Relaxed structures: P6/mmm VB2(10-11) on P63/mmc TlInS2(0001)

9 cells of VB2(10-11) on 8 of TlInS2(0001), with [10-1-2] along [2-1-10]; the film is strained by −0.9% and −3.1% in the plane and +0.9% along its normal. The learned potential PET-MAD placed the film on the substrate, for up to three pairs of terminations. DFT then relaxed up to 6 Å on each side of the interface, with the rest of the substrate held and the rest of the film rigid, and the same atoms of each slab alone.

The interface (108 B, 24 In, 48 S, 24 Tl and 54 V atoms), relaxed in r2SCAN+rVV10:
258
Lattice="3.8422 -6.6548 0 13.4475 3.3274 0 0 0 48" pbc="T T F"
Tl 5.795 -5.525 6.886
Tl 3.874 -2.198 6.886
Tl 11.558 -2.198 6.886
Tl 9.637 1.13 6.886
S 3.857 -4.425 8.825
S 11.541 -4.425 8.825
S 1.936 -1.098 8.825
S 9.62 -1.098 8.825
S 7.669 -4.443 8.862
S 5.748 -1.115 8.862
S 13.432 -1.115 8.862
S 11.511 2.212 8.862
In 5.782 -3.315 10.282
In 9.586 -3.336 10.284
In 13.466 -3.315 10.282
In 3.861 0.012 10.282
In 7.665 -0.008 10.284
In 11.545 0.012 10.282
In 15.349 -0.008 10.284
In 13.428 3.319 10.284
S 5.741 -5.557 11.723
S 3.82 -2.229 11.723
S 7.7 -2.207 11.728
S 11.504 -2.229 11.723
S 15.384 -2.207 11.728
S 5.779 1.121 11.728
S 9.583 1.098 11.723
S 13.463 1.121 11.728
Tl 3.842 -4.437 14
Tl 7.684 -4.437 14
Tl 11.526 -4.437 14
Tl 1.921 -1.109 14
Tl 5.763 -1.109 14
Tl 9.605 -1.109 14
Tl 13.447 -1.109 14
Tl 11.526 2.218 14
S 5.763 -5.546 16.273
S 3.842 -2.218 16.273
S 7.684 -2.218 16.273
S 11.526 -2.218 16.273
S 15.369 -2.218 16.273
S 5.763 1.109 16.273
S 9.605 1.109 16.273
S 13.447 1.109 16.273
In 1.921 -3.327 17.717
In 5.763 -3.327 17.717
In 9.605 -3.327 17.717
In 13.447 -3.327 17.717
In 0 0 17.717
In 3.842 0 17.717
In 7.684 0 17.717
In 11.526 0 17.717
S 3.842 -4.437 19.16
S 7.684 -4.437 19.16
S 11.526 -4.437 19.16
S 1.921 -1.109 19.16
S 5.763 -1.109 19.16
S 9.605 -1.109 19.16
S 13.447 -1.109 19.16
S 11.526 2.218 19.16
Tl 5.763 -5.546 21.433
Tl 3.842 -2.218 21.433
Tl 7.684 -2.218 21.433
Tl 11.526 -2.218 21.433
Tl 15.369 -2.218 21.433
Tl 5.763 1.109 21.433
Tl 9.605 1.109 21.433
Tl 13.447 1.109 21.433
S 7.679 -4.448 23.639
S 5.746 -1.094 23.637
S 3.817 -4.441 23.721
S 11.51 -4.434 23.713
S 1.914 -1.103 23.691
S 9.626 -1.088 23.722
S 13.411 -1.127 23.693
S 11.494 2.204 23.685
In 5.753 -3.319 25.023
In 3.856 0.016 25.038
In 13.426 -3.341 25.096
In 9.565 -3.333 25.153
In 7.653 -0.014 25.155
In 11.574 0.036 25.174
In 15.285 0.001 25.182
In 13.399 3.267 25.181
S 7.593 -2.258 26.494
S 5.713 -5.519 26.561
S 3.823 -2.243 26.561
S 11.453 -2.214 26.629
S 15.317 -2.242 26.555
S 5.739 1.105 26.587
S 9.565 1.069 26.62
S 13.444 1.115 26.616
Tl 3.646 -4.535 28.401
Tl 11.659 -4.356 28.418
Tl 9.358 -1.297 28.434
Tl 2.825 -0.554 28.473
B 7.185 -5.002 30.716
B 9.76 -3.53 30.743
B 12.308 -2.047 30.716
B 6.559 -0.937 30.71
B 14.881 -0.561 30.717
B 0.795 0.162 30.746
B 11.677 2.015 30.71
B 3.998 -2.427 30.753
B 9.118 0.539 30.768
V 3.515 -4.54 31.12
V 11.831 -4.178 31.124
B 8.166 -3.74 31.101
B 16.49 -3.375 31.127
V 14.393 -2.688 31.144
V 8.642 -1.581 31.128
B 4.979 -1.152 31.127
B 13.289 -0.776 31.064
V 2.872 -0.478 31.129
V 13.745 1.369 31.148
B 10.098 1.81 31.131
B 5.613 -5.217 31.184
V 6.075 -3.058 31.153
B 2.405 -2.634 31.189
B 10.74 -2.262 31.2
V 11.204 -0.097 31.158
B 7.524 0.321 31.178
V 5.427 1.005 31.157
B 13.423 -3.961 32.645
B 7.661 -2.856 32.641
B 15.982 -2.485 32.642
B 4.46 -0.268 32.648
B 12.786 0.099 32.64
B 5.098 -4.331 32.657
B 1.894 -1.744 32.659
B 10.22 -1.373 32.662
B 7.015 1.213 32.657
V 7.192 -5.017 33.016
V 9.765 -3.528 33.019
V 3.989 -2.425 33.019
V 12.313 -2.063 33.019
V 6.562 -0.943 33.019
V 14.892 -0.572 33.017
V 0.797 0.168 33.015
V 9.114 0.535 33.025
V 11.678 2.017 33.024
B 3.536 -4.589 33.331
B 11.864 -4.218 33.333
B 6.1 -3.105 33.326
B 14.421 -2.734 33.323
B 8.657 -1.63 33.329
B 2.899 -0.521 33.335
B 11.224 -0.146 33.327
B 5.454 0.961 33.33
B 13.778 1.328 33.325
B 8.75 -4.747 34.641
B 2.986 -3.637 34.641
B 11.311 -3.266 34.641
B 5.549 -2.159 34.641
B 13.874 -1.79 34.639
B 8.109 -0.68 34.641
B 2.346 0.431 34.641
B 10.672 0.799 34.641
B 13.233 2.277 34.64
V 5.092 -4.327 34.988
V 13.417 -3.956 34.987
V 7.652 -2.849 34.987
V 15.976 -2.479 34.986
V 1.888 -1.738 34.989
V 10.213 -1.369 34.99
V 4.452 -0.259 34.987
V 12.776 0.109 34.986
V 7.011 1.218 34.989
B 7.196 -5.011 35.303
B 9.757 -3.532 35.303
B 3.994 -2.423 35.303
B 12.319 -2.054 35.303
B 6.556 -0.945 35.303
B 14.88 -0.575 35.303
B 0.792 0.165 35.303
B 9.117 0.534 35.303
B 11.678 2.013 35.303
B 4.09 -5.547 36.621
B 6.651 -4.068 36.621
B 14.976 -3.699 36.621
B 9.212 -2.589 36.621
B 3.449 -1.48 36.621
B 11.774 -1.111 36.621
B 6.01 -0.001 36.621
B 14.335 0.368 36.621
B 8.572 1.477 36.621
V 8.756 -4.757 36.951
V 2.993 -3.648 36.951
V 11.318 -3.278 36.951
V 5.555 -2.169 36.951
V 13.879 -1.8 36.951
V 8.116 -0.691 36.951
V 2.353 0.419 36.951
V 10.677 0.788 36.951
V 13.239 2.267 36.951
B 5.101 -4.341 37.275
B 13.425 -3.971 37.275
B 7.662 -2.862 37.275
B 15.987 -2.492 37.275
B 1.899 -1.753 37.275
B 10.223 -1.383 37.275
B 4.46 -0.274 37.275
B 12.785 0.096 37.275
B 7.022 1.205 37.275
B 10.321 -4.511 38.595
B 4.558 -3.402 38.595
B 12.882 -3.032 38.595
B 7.119 -1.923 38.595
B 15.444 -1.553 38.595
B 1.356 -0.814 38.595
B 9.681 -0.444 38.595
B 3.917 0.665 38.595
B 12.242 1.035 38.595
V 4.101 -5.567 38.884
V 6.662 -4.088 38.884
V 14.987 -3.718 38.884
V 9.223 -2.609 38.884
V 3.46 -1.5 38.884
V 11.785 -1.13 38.884
V 6.022 -0.021 38.884
V 14.346 0.349 38.884
V 8.583 1.458 38.884
B 8.763 -4.77 39.261
B 3 -3.661 39.261
B 11.324 -3.291 39.261
B 5.561 -2.182 39.261
B 13.886 -1.812 39.261
B 8.123 -0.703 39.261
B 2.36 0.406 39.261
B 10.684 0.776 39.261
B 13.246 2.255 39.261
B 5.694 -5.37 40.776
V 10.359 -4.578 40.766
B 8.255 -3.892 40.776
V 4.596 -3.469 40.766
V 12.921 -3.099 40.766
B 2.492 -2.783 40.776
B 10.817 -2.413 40.776
V 7.158 -1.99 40.766
V 15.482 -1.62 40.766
B 5.053 -1.304 40.776
V 1.394 -0.881 40.766
B 13.378 -0.934 40.776
V 9.719 -0.511 40.766
B 7.615 0.175 40.776
V 3.956 0.598 40.766
V 12.28 0.968 40.766
B 10.176 1.654 40.776
B 12.738 3.133 40.776
B 4.104 -5.573 41.215
B 6.665 -4.094 41.215
B 14.99 -3.725 41.215
B 9.227 -2.616 41.215
B 3.464 -1.506 41.215
B 11.788 -1.137 41.215
B 6.025 -0.028 41.215
B 14.35 0.342 41.215
B 8.587 1.451 41.215

The strained slab of P6/mmm VB2(10-11) alone (108 B and 54 V atoms), relaxed in r2SCAN+rVV10:
162
Lattice="3.8422 -6.6548 0 13.4475 3.3274 0 0 0 24" pbc="T T F"
B 7.197 -5.016 6.758
B 9.758 -3.537 6.758
B 3.995 -2.428 6.758
B 12.319 -2.058 6.758
B 6.556 -0.949 6.758
B 14.881 -0.579 6.758
B 0.793 0.16 6.758
B 9.118 0.53 6.758
B 11.679 2.009 6.758
B 5.605 -5.217 7.142
B 8.167 -3.738 7.142
B 16.491 -3.368 7.142
B 2.404 -2.629 7.142
B 10.728 -2.259 7.142
B 4.965 -1.15 7.142
B 13.29 -0.78 7.142
B 7.526 0.329 7.142
B 10.088 1.808 7.142
V 3.508 -4.54 7.187
V 11.833 -4.17 7.187
V 6.069 -3.061 7.187
V 14.394 -2.691 7.187
V 8.631 -1.582 7.187
V 2.868 -0.473 7.187
V 11.192 -0.103 7.187
V 5.429 1.006 7.187
V 13.754 1.375 7.187
B 5.102 -4.344 8.682
B 13.427 -3.974 8.682
B 7.664 -2.865 8.682
B 15.988 -2.495 8.682
B 1.9 -1.756 8.682
B 10.225 -1.386 8.682
B 4.462 -0.277 8.682
B 12.786 0.093 8.682
B 7.023 1.202 8.682
V 7.2 -5.018 9.06
V 9.762 -3.539 9.06
V 3.999 -2.43 9.06
V 12.323 -2.06 9.06
V 6.56 -0.951 9.06
V 14.885 -0.581 9.06
V 0.797 0.158 9.06
V 9.121 0.528 9.06
V 11.683 2.007 9.06
B 3.539 -4.594 9.362
B 11.864 -4.224 9.362
B 6.101 -3.115 9.362
B 14.426 -2.745 9.362
B 8.662 -1.636 9.362
B 2.899 -0.527 9.362
B 11.224 -0.157 9.362
B 5.461 0.952 9.362
B 13.785 1.322 9.362
B 8.754 -4.754 10.675
B 2.99 -3.645 10.675
B 11.315 -3.276 10.675
B 5.552 -2.166 10.675
B 13.877 -1.797 10.675
B 8.113 -0.688 10.675
B 2.35 0.422 10.675
B 10.675 0.791 10.675
B 13.236 2.27 10.675
V 5.094 -4.334 11.021
V 13.419 -3.964 11.021
V 7.655 -2.855 11.021
V 15.98 -2.485 11.021
V 1.892 -1.746 11.021
V 10.217 -1.376 11.021
V 4.454 -0.267 11.021
V 12.778 0.103 11.021
V 7.015 1.212 11.021
B 7.199 -5.019 11.337
B 9.761 -3.54 11.337
B 3.997 -2.431 11.337
B 12.322 -2.061 11.337
B 6.559 -0.952 11.337
B 14.883 -0.582 11.337
B 0.795 0.157 11.337
B 9.12 0.527 11.337
B 11.682 2.006 11.337
B 4.093 -5.555 12.655
B 6.654 -4.076 12.655
B 14.979 -3.706 12.655
B 9.216 -2.597 12.655
B 3.452 -1.488 12.655
B 11.777 -1.118 12.655
B 6.014 -0.009 12.655
B 14.338 0.361 12.655
B 8.575 1.47 12.655
V 8.76 -4.765 12.985
V 2.996 -3.656 12.985
V 11.321 -3.286 12.985
V 5.558 -2.177 12.985
V 13.882 -1.807 12.985
V 8.119 -0.698 12.985
V 2.356 0.411 12.985
V 10.681 0.781 12.985
V 13.242 2.26 12.985
B 5.104 -4.349 13.309
B 13.428 -3.979 13.309
B 7.665 -2.87 13.309
B 15.99 -2.5 13.309
B 1.902 -1.761 13.309
B 10.227 -1.391 13.309
B 4.463 -0.282 13.309
B 12.788 0.088 13.309
B 7.025 1.197 13.309
B 10.324 -4.519 14.629
B 4.561 -3.41 14.629
B 12.886 -3.04 14.629
B 7.122 -1.931 14.629
B 15.447 -1.561 14.629
B 1.359 -0.822 14.629
B 9.684 -0.452 14.629
B 3.921 0.657 14.629
B 12.245 1.027 14.629
V 4.104 -5.574 14.918
V 6.665 -4.095 14.918
V 14.99 -3.726 14.918
V 9.227 -2.617 14.918
V 3.463 -1.507 14.918
V 11.788 -1.138 14.918
V 6.025 -0.029 14.918
V 14.35 0.341 14.918
V 8.586 1.45 14.918
B 8.766 -4.777 15.295
B 3.003 -3.668 15.295
B 11.328 -3.298 15.295
B 5.564 -2.189 15.295
B 13.889 -1.82 15.295
B 8.126 -0.71 15.295
B 2.363 0.399 15.295
B 10.687 0.768 15.295
B 13.249 2.247 15.295
B 5.697 -5.378 16.81
V 10.363 -4.586 16.8
B 8.258 -3.899 16.81
V 4.599 -3.476 16.8
V 12.924 -3.107 16.8
B 2.495 -2.79 16.81
B 10.82 -2.42 16.81
V 7.161 -1.998 16.8
V 15.485 -1.628 16.8
B 5.057 -1.311 16.81
V 1.398 -0.889 16.8
B 13.381 -0.942 16.81
V 9.722 -0.519 16.8
B 7.618 0.168 16.81
V 3.959 0.59 16.8
V 12.284 0.96 16.8
B 10.179 1.646 16.81
B 12.741 3.125 16.81
B 4.107 -5.581 17.249
B 6.669 -4.102 17.249
B 14.993 -3.732 17.249
B 9.23 -2.623 17.249
B 3.467 -1.514 17.249
B 11.792 -1.144 17.249
B 6.028 -0.035 17.249
B 14.353 0.334 17.249
B 8.59 1.444 17.249
